Relaxed structures: Na3CaLuSe4

One point defect at a time was put into Na3CaLuSe4: Na-on-Ca antisite; Na-on-Lu antisite. The perfect cell has 36 atoms. Its lattice was held, and the atoms relaxed.

A neutral Na-on-Ca antisite in Na3CaLuSe4 (P-43m), 36-atom cell, relaxed in PBEsol (GPAW):
{"group": "I-43m", "cell": {"a": 12.868}, "sites": [["Ca", "6b", 0, 0, 0.5], ["Lu", "8c", 0.2469, 0.2469, 0.2469], ["Na", "2a", 0, 0, 0], ["Na", "12d", 0, 0.25, 0.5], ["Na", "12e", 0, 0, 0.2421], ["Se", "8c", 0.1345, 0.1345, 0.8655], ["Se", "24g", 0.1265, 0.1265, 0.3703]]}

A neutral Na-on-Lu antisite in Na3CaLuSe4 (P-43m), 36-atom cell, spin-polarized, relaxed in PBEsol (GPAW):
{"group": "I-43m", "cell": {"a": 12.868}, "sites": [["Ca", "8c", 0.2347, 0.2347, 0.7653], ["Lu", "6b", 0, 0, 0.5], ["Na", "2a", 0, 0, 0], ["Na", "24g", 0.0105, 0.2615, 0.2615], ["Se", "8c", 0.1409, 0.1409, 0.1409], ["Se", "24g", 0.1127, 0.1127, 0.6315]]}
